Relaxed structures from a DFT study of As on C's site next to N on C's site in C (Fd-3m)

They can include metastable forms, forms that only their symmetry keeps from distorting, and reference structures, such as a clean host or a free molecule. Many lattices were held, and may come from another functional. Learned potentials proposed many of the starting structures, and made any amorphous part.

A supercell with the defect (1 As, 214 C and 1 N atoms), relaxed in r2SCAN:
216
Lattice="0 0 10.6793 0 -10.6793 0 10.6793 0 0" pbc="T T T"
C 0.433 -10.25 0.443
C 4.01 -10.245 0.439
C 7.574 -10.236 0.443
C 2.207 -8.513 0.427
C 5.806 -8.488 0.439
C 9.331 -8.467 0.443
C 4.011 -6.863 0.416
C 0.421 -6.716 0.445
C 7.559 -6.674 0.444
C 9.344 -4.899 0.45
C 7.571 -3.11 0.448
C 4.079 -3.029 0.424
C 2.227 -1.325 0.447
C 5.814 -1.309 0.441
C 9.339 -1.333 0.449
C 5.778 -4.879 0.461
C 0.431 -3.095 0.465
As 2.44 -4.913 0.659
C 3.111 -9.372 1.331
C 6.687 -9.356 1.332
C 10.209 -9.369 1.337
C 1.274 -7.66 1.341
C 4.925 -7.632 1.324
C 8.447 -7.565 1.334
N 3.062 -6.365 1.284
C 6.665 -5.778 1.333
C 10.229 -5.789 1.34
C 8.454 -4.005 1.339
C 4.935 -3.914 1.35
C 3.12 -2.191 1.34
C 6.701 -2.197 1.339
C 10.219 -2.209 1.344
C 1.327 -0.446 1.339
C 4.906 -0.439 1.335
C 8.455 -0.443 1.338
C 1.236 -3.883 1.489
C 2.22 -10.245 2.23
C 5.794 -10.237 2.227
C 9.33 -10.239 2.227
C 0.404 -8.503 2.226
C 4.01 -8.496 2.23
C 7.557 -8.45 2.223
C 2.196 -6.865 2.231
C 5.757 -6.663 2.202
C 9.338 -6.677 2.228
C 7.56 -4.892 2.226
C 4.03 -4.655 2.248
C 5.823 -3.064 2.226
C 9.338 -3.114 2.235
C 0.433 -1.319 2.238
C 4.013 -1.318 2.233
C 7.577 -1.323 2.228
C 0.414 -4.888 2.271
C 2.204 -3.029 2.298
C 1.321 -9.365 3.123
C 4.899 -9.358 3.119
C 8.447 -9.339 3.116
C 3.103 -7.633 3.145
C 6.657 -7.553 3.107
C 10.226 -7.573 3.114
C 1.355 -5.792 3.105
C 8.447 -5.783 3.117
C 4.842 -5.737 3.061
C 6.677 -3.991 3.113
C 10.212 -4.006 3.148
C 4.907 -2.197 3.127
C 8.455 -2.221 3.122
C 3.115 -0.439 3.126
C 6.682 -0.439 3.119
C 10.222 -0.44 3.123
C 3.13 -3.915 3.154
C 1.324 -2.174 3.156
C 0.436 -10.239 4.015
C 4.008 -10.237 4.013
C 7.564 -10.228 4.007
C 2.219 -8.489 4.026
C 9.337 -8.453 4.007
C 5.779 -8.449 3.999
C 0.452 -6.683 4
C 3.982 -6.663 3.976
C 7.553 -6.67 3.999
C 2.241 -4.88 3.998
C 5.769 -4.883 3.988
C 9.332 -4.894 4.019
C 0.44 -3.105 4.023
C 4.006 -3.065 4.042
C 7.566 -3.112 4.01
C 2.221 -1.309 4.033
C 5.792 -1.322 4.012
C 9.342 -1.334 4.012
C 3.112 -9.357 4.907
C 6.673 -9.338 4.893
C 10.228 -9.344 4.897
C 1.334 -7.573 4.897
C 4.888 -7.553 4.877
C 8.447 -7.562 4.892
C 3.113 -5.779 4.885
C 6.664 -5.777 4.884
C 10.235 -5.787 4.894
C 1.338 -4.001 4.897
C 4.893 -3.991 4.897
C 8.45 -4.004 4.903
C 3.119 -2.198 4.921
C 6.678 -2.221 4.898
C 10.231 -2.222 4.907
C 1.331 -0.437 4.912
C 4.899 -0.439 4.902
C 8.453 -0.442 4.898
C 2.224 -10.237 5.794
C 5.787 -10.228 5.784
C 9.343 -10.234 5.787
C 0.441 -8.457 5.785
C 7.562 -8.452 5.782
C 4.003 -8.449 5.777
C 2.224 -6.674 5.779
C 5.78 -6.67 5.773
C 9.342 -6.677 5.781
C 0.448 -4.896 5.784
C 4.007 -4.892 5.779
C 7.56 -4.893 5.78
C 2.229 -3.11 5.791
C 5.79 -3.112 5.786
C 9.345 -3.115 5.792
C 0.444 -1.335 5.794
C 4.008 -1.324 5.797
C 7.567 -1.333 5.787
C 1.333 -9.349 6.673
C 4.896 -9.339 6.667
C 8.453 -9.344 6.673
C 3.114 -7.565 6.667
C 6.672 -7.562 6.667
C 10.23 -7.568 6.672
C 1.335 -5.788 6.672
C 4.897 -5.783 6.667
C 8.45 -5.785 6.67
C 3.119 -4.005 6.673
C 6.683 -4.004 6.67
C 10.236 -4.008 6.677
C 1.337 -2.228 6.679
C 4.902 -2.221 6.675
C 8.458 -2.225 6.678
C 3.118 -0.443 6.675
C 6.678 -0.442 6.673
C 10.234 -0.447 6.679
C 4.007 -10.239 7.55
C 0.444 -10.239 7.564
C 7.567 -10.234 7.562
C 2.224 -8.467 7.55
C 5.787 -8.453 7.557
C 9.343 -8.457 7.562
C 0.443 -6.681 7.558
C 4.008 -6.677 7.558
C 7.562 -6.677 7.562
C 2.23 -4.899 7.563
C 5.8 -4.894 7.552
C 9.341 -4.899 7.56
C 0.451 -3.121 7.571
C 4.015 -3.114 7.558
C 7.572 -3.115 7.564
C 2.229 -1.333 7.558
C 5.792 -1.334 7.561
C 9.348 -1.338 7.568
C 3.117 -9.369 8.429
C 6.677 -9.344 8.448
C 1.335 -7.586 8.436
C 4.894 -7.573 8.446
C 3.12 -5.789 8.448
C 10.225 -5.789 8.445
C 4.928 -4.006 8.432
C 3.124 -2.209 8.439
C 4.903 -0.44 8.442
C 10.232 -9.351 8.452
C 8.452 -7.568 8.451
C 6.674 -5.787 8.456
C 1.346 -4.014 8.46
C 8.457 -4.008 8.456
C 6.687 -2.222 8.451
C 10.239 -2.232 8.459
C 1.335 -0.454 8.451
C 8.459 -0.447 8.454
C 2.223 -10.25 9.332
C 5.795 -10.239 9.335
C 9.345 -10.239 9.343
C 0.44 -8.469 9.339
C 4.007 -8.502 9.304
C 7.565 -8.457 9.34
C 2.226 -6.715 9.32
C 9.338 -6.681 9.342
C 0.44 -4.914 9.338
C 4.051 -4.888 9.313
C 7.565 -4.896 9.347
C 2.245 -3.095 9.33
C 5.804 -3.105 9.338
C 9.351 -3.121 9.349
C 0.447 -1.343 9.346
C 4.019 -1.319 9.332
C 7.574 -1.335 9.343
C 5.78 -6.683 9.351
C 3.269 -3.883 10.136
C 1.324 -9.375 10.223
C 4.903 -9.365 10.221
C 8.452 -9.349 10.232
C 3.121 -7.66 10.173
C 6.677 -7.573 10.234
C 10.216 -7.586 10.234
C 1.283 -5.869 10.182
C 8.452 -5.788 10.235
C 6.677 -4.001 10.237
C 10.24 -4.014 10.245
C 1.344 -2.224 10.243
C 4.936 -2.174 10.223
C 8.46 -2.228 10.236
C 10.231 -0.454 10.235
C 3.119 -0.446 10.227
C 6.692 -0.437 10.23
C 4.885 -5.792 10.255
